Relaxed surfaces of ZnSnGa2P4 (I-42m)

Miller indices refer to the conventional cell with roughly a = 5.5 Å, c = 11.1 Å. A slab's termination, or an adsorbate's site, needn't be the most stable one. Unless it was free, the lattice is the bulk crystal's, which may come from another functional.

A (110) slab (6 Ga, 12 P, 3 Sn and 3 Zn atoms), relaxed in r2SCAN with the first 8 atoms held:
24
Lattice="6.8086 0 0 -2.2918 6.4113 0 0 0 24.1736" pbc="T T F"
P 5.629 0.831 11.061
Ga 3.404 0 11.152
Ga -1.146 3.206 11.152
P 1.079 4.037 11.242
Sn 0 0 13.112
P 2.361 0.846 13.112
Zn 2.258 3.206 13.112
P 4.515 3.903 13.112
P 5.736 0.755 6.977
P 1.157 3.981 7.046
Ga -0.883 2.94 7.663
Ga 1.452 6.253 7.663
Zn 6.73 0.055 9.057
P 2.215 0.692 9.206
Sn 2.273 3.196 9.165
P 4.611 4.093 9.206
P 1.04 4.064 15
Ga 3.385 0.028 15.119
Ga 5.63 3.214 15.119
P 5.618 0.839 15.164
Sn 2.556 2.996 16.641
Zn -1.999 6.205 16.607
P 2.382 0.622 17.189
P 4.733 3.959 17.189

A (102) slab (12 Ga, 24 P, 6 Sn and 6 Zn atoms), relaxed in r2SCAN:
48
Lattice="5.5455 0 0 0 15.7141 0 0 0 24.2648" pbc="T T F"
P 4.108 3.917 6.98
P 4.26 7.877 7.03
P 4.214 11.679 6.962
P 4.286 0.088 7.096
Zn 3.08 5.953 7.586
Ga 3.083 9.74 7.64
Sn 3.058 13.711 7.64
Ga 3.05 2 7.7
Sn 5.446 3.984 9.092
Ga 5.424 7.858 9.064
P 1.229 9.839 9.083
Zn 5.434 11.787 9.067
Ga 5.481 0.012 9.179
P 1.331 1.908 9.248
P 1.373 6.01 9.174
P 1.223 13.738 9.307
P 4.006 0.026 11.06
P 4.151 7.795 11.115
P 4.14 11.879 11.092
Zn 2.696 2.009 11.204
P 4.041 3.95 11.203
Ga 2.688 5.909 11.165
Sn 2.676 9.827 11.157
Ga 2.696 13.762 11.215
Ga 5.468 11.824 13.049
Sn 5.449 0.045 13.108
P 1.378 2.077 13.149
Ga 5.461 3.963 13.1
P 1.268 5.922 13.062
Zn 5.469 7.863 13.061
P 1.234 9.846 13.205
P 1.367 13.707 13.173
P 4.104 7.964 15.017
P 3.995 11.848 14.957
P 4.146 3.862 15.091
Ga 2.708 9.86 15.085
P 4.002 0.033 15.182
Ga 2.652 2.014 15.201
Sn 2.674 5.888 15.173
Zn 2.661 13.799 15.197
Ga 0.31 0.132 16.625
Ga 0.277 7.872 16.565
Sn 0.285 11.875 16.625
Zn 0.307 3.919 16.678
P 1.487 1.995 17.235
P 1.513 9.784 17.169
P 1.335 5.955 17.284
P 1.441 13.907 17.303

A (103) slab (16 Ga, 32 P, 8 Sn and 8 Zn atoms), relaxed in r2SCAN:
64
Lattice="5.5455 0 0 0 20.0174 0 0 0 26.6158" pbc="T T F"
P 1.527 5.142 7.306
Sn 0.661 2.746 7.435
P 1.509 8.964 8.015
P 3.325 14.253 8.046
P 3.965 18.524 8.044
Ga 0.399 6.917 8.295
Ga 2.823 16.512 8.558
Zn 2.956 0.474 8.855
P 4.082 2.614 8.907
Zn 0.557 10.862 8.958
Ga 2.796 4.623 9.239
P 1.65 13.062 9.153
Ga 5.27 14.461 9.611
P 4.203 6.503 9.769
P 1.07 16.388 10.034
Sn 2.86 8.616 10.098
Sn 5.31 18.486 10.168
P 1.306 0.444 10.527
P 4.331 10.645 10.598
Ga 5.465 2.35 10.854
P 1.307 4.299 11.103
Ga 2.768 12.406 11.153
P 4.042 14.293 11.596
Zn 0.06 6.239 11.675
Zn 2.597 16.159 11.893
P 1.409 8.144 12.156
P 3.922 18.092 12.245
Ga 2.601 0.016 12.507
Ga 0.024 10.032 12.567
P 4.121 1.861 12.748
P 1.458 11.859 13.038
Sn 2.763 3.925 13.096
Sn 5.535 13.856 13.52
P 4.231 5.922 13.578
P 1.348 15.92 13.868
Ga 2.796 7.75 14.049
Ga 5.374 17.765 14.108
P 1.149 19.707 14.371
P 4.182 9.637 14.46
Zn 5.37 1.622 14.723
Zn 2.833 11.543 14.941
P 1.269 3.488 15.02
Ga 5.54 5.375 15.462
P 4.08 13.482 15.512
Ga 2.692 15.431 15.761
P 1.559 7.136 16.017
P 4.079 17.337 16.089
Sn 2.537 19.312 16.448
Sn 0.087 9.166 16.517
P 3.843 1.394 16.581
P 1.43 11.279 16.847
Ga 2.497 3.32 17.005
Ga 0.023 13.158 17.377
P 4.423 4.719 17.462
Zn 3.33 6.919 17.657
P 1.309 15.168 17.709
Zn 0.183 17.307 17.761
Ga 0.051 1.269 18.058
Ga 3.172 10.864 18.32
P 0.552 3.528 18.57
P 4.282 8.818 18.601
P 1.193 19.275 18.572
Sn 3.434 15.035 19.181
P 4.3 12.639 19.31

A (112) slab (16 Ga, 32 P, 8 Sn and 8 Zn atoms), relaxed in r2SCAN with the first 16 atoms held:
64
Lattice="10.3857 0 0 1.4586 10.2827 0 0 0 27.117" pbc="T T F"
Sn 4.464 0.84 12.72
Ga 0.751 2.125 12.72
Zn 7.425 3.411 12.72
Ga 3.712 4.696 12.72
Sn 10.386 5.981 12.72
Ga 6.673 7.267 12.72
Zn 2.961 8.552 12.72
Ga 9.634 9.837 12.72
P 5.945 5.115 13.418
P 1.482 10.256 13.418
P 6.786 1.294 13.551
P 2.916 2.623 13.566
P 9.61 3.746 13.551
P 2.322 6.435 13.551
P 8.838 7.764 13.566
P 5.147 8.887 13.551
P 8.573 6.344 7.243
P 10.281 7.827 7.243
P 8.236 8.458 7.409
Sn 8.893 1.623 8.932
Sn 4.525 6.847 8.932
Ga 8.142 5.663 9.55
Ga 11.016 8.158 9.55
Zn 7.552 9.246 9.689
Ga 2.186 0.368 10.015
Ga 5.251 3.029 10.015
Zn 1.542 4.205 10.004
P 4.52 0.775 10.13
P 7.495 3.45 10.242
P 10.408 5.956 10.225
P 2.913 8.488 10.242
P 0.709 2.1 10.326
P 3.743 4.734 10.326
P 6.633 7.247 10.396
P 9.66 9.875 10.396
Ga 6.696 1.229 15.92
Zn 2.957 2.575 15.902
Sn 5.958 5.117 15.924
Zn 8.887 7.707 15.94
Ga 5.223 8.967 15.92
Sn 1.478 10.244 15.924
Ga 9.678 3.807 15.961
Ga 2.252 6.377 15.961
P 2.357 0.433 16.716
P 5.162 2.869 16.716
P 7.425 9.392 16.656
P 8.86 1.753 16.802
P 1.492 4.263 16.761
P 8.286 5.567 16.776
P 4.401 6.898 16.802
P 11.09 8.003 16.776
Sn 2.405 3.211 18.943
Ga 7.506 5.397 19.006
Ga 11.369 8.75 19.006
Ga 2.502 0.181 19.077
Zn 8.331 1.616 19.106
Ga 5.391 2.689 19.077
Zn 4.611 7.403 19.106
Sn 7.496 9.309 19.205
P 4.475 0.827 20.137
P 7.271 3.429 20.158
P 6.652 7.154 20.199
P 2.965 8.707 20.158
P 9.749 9.842 20.199
